Relaxed surfaces of Se3Bi3As (R3m)

Miller indices refer to the conventional cell with roughly a = 4.1 Å, c = 42.3 Å. A slab's termination, or an adsorbate's site, needn't be the most stable one. Unless it was free, the lattice is the bulk crystal's, which may come from another functional.

A (0001) slab (1 As, 3 Bi and 3 Se atoms), relaxed in r2SCAN with the first 3 atoms held:
7
Lattice="4.1648 0 0 -2.0824 3.6068 0 0 0 25.6966" pbc="T T F"
Se 2.082 1.202 10.744
Bi 0 0 12.628
Se 0 2.405 14.204
Se 0 0 7.254
Bi 0 2.405 8.783
Bi 2.082 1.202 17.02
As 0 0 18.467

A (11-20) slab (5 As, 15 Bi and 15 Se atoms), relaxed in r2SCAN with the first 7 atoms held:
35
Lattice="7.2137 0 0 2.4046 13.8544 0 0 0 22.7896" pbc="T T F"
Se 0 0.001 11.395
Bi 2.405 1.885 11.395
Se 4.809 3.46 11.395
Bi 7.214 6.278 11.395
As 2.405 7.723 11.395
Se 4.809 10.341 11.395
Bi 7.214 11.876 11.395
Se 4.69 3.416 7.214
Se 4.997 10.55 7.225
Bi 2.39 2.076 7.255
Se 9.446 13.731 7.344
As 2.319 7.678 7.439
Bi 7.291 6.086 7.547
Bi 7.312 11.648 8.065
Se 8.849 9.485 8.945
Bi 5.972 1.758 9.136
Se 1.059 3.638 9.126
Se 3.321 0.287 9.18
Bi 3.565 11.733 9.177
As 5.961 7.631 9.326
Bi 3.618 6.106 9.428
Bi 3.618 6.106 13.362
As 5.961 7.631 13.464
Se 3.321 0.287 13.61
Bi 3.565 11.733 13.613
Bi 5.972 1.758 13.653
Se 1.059 3.638 13.664
Se 8.849 9.485 13.845
Bi 7.312 11.648 14.725
Bi 7.291 6.086 15.243
As 2.319 7.678 15.351
Se 9.446 13.731 15.446
Bi 2.39 2.076 15.535
Se 4.69 3.416 15.576
Se 4.997 10.55 15.564

A (0001) slab (1 As, 3 Bi and 3 Se atoms), relaxed in r2SCAN with the first 3 atoms held:
7
Lattice="4.1648 0 0 -2.0824 3.6068 0 0 0 25.4962" pbc="T T F"
Se 2.082 1.202 11.292
Bi 0 0 12.828
Se 0 2.405 14.807
Bi 0 0 7.198
As 0 2.405 8.656
Bi 2.082 1.202 16.746
Se 0 0 18.286

A (1 0 -1 10) slab (4 As, 12 Bi and 12 Se atoms), relaxed in r2SCAN with the first 10 atoms held:
28
Lattice="4.1648 0 0 0 18.3437 0 0 0 24.5488" pbc="T T F"
Se 2.082 5.985 10.932
Bi 0 4.007 11.056
Se 2.082 1.796 11.383
Bi 0 17.857 11.772
Se 2.082 15.91 11.871
Bi 2.082 11.266 12.717
As 0 13.145 12.678
Se 0 8.349 13.656
Bi 2.082 6.371 13.781
Se 0 4.16 14.107
As 0 8.107 7.653
Bi 2.082 6.309 7.963
Se 0 3.45 8.294
Bi 2.082 1.422 8.546
Se 0 17.7 8.893
Bi 2.082 15.19 9.029
Se 0 13.457 9.247
As 2.082 10.852 9.971
Bi 0 9.023 10.252
Bi 2.082 1.79 14.627
As 2.082 15.725 14.675
Se 0 18.257 14.765
Bi 0 14.003 15.25
Se 2.082 10.867 16.235
Bi 0 9.067 16.348
Se 2.082 6.581 16.628
Bi 0 4.469 17.023
Se 2.082 2.475 17.28

A (10-14) slab (4 As, 12 Bi and 12 Se atoms), relaxed in r2SCAN with the first 10 atoms held:
28
Lattice="4.1648 0 0 0 14.6653 0 0 0 27.8122" pbc="T T F"
Se 2.082 13.483 11.757
Bi 0 0.992 12.275
Se 2.082 2.874 12.894
Bi 0 5.931 13.105
As 2.082 7.69 13.767
Se 0 10.557 14.045
Bi 2.082 12.402 14.677
Se 0 0.001 15.164
Bi 2.082 2.175 15.682
Se 0 4.057 16.301
Se 0 8.053 7.212
Bi 2.082 9.718 7.759
Se 0 12.223 8.427
Bi 2.082 14.253 8.941
Se 0 1.537 9.498
Bi 2.082 4.27 10.109
As 0 6.091 10.379
Se 2.082 9.306 10.531
Bi 0 11.172 11.094
Bi 2.082 7.122 16.478
As 0 8.956 16.85
Se 2.082 11.889 17.657
Bi 0 13.92 18.194
Se 2.082 1.302 18.455
Bi 0 3.747 19.068
Se 2.082 5.459 19.618
Bi 0 8.871 19.582
As 2.082 10.716 19.839
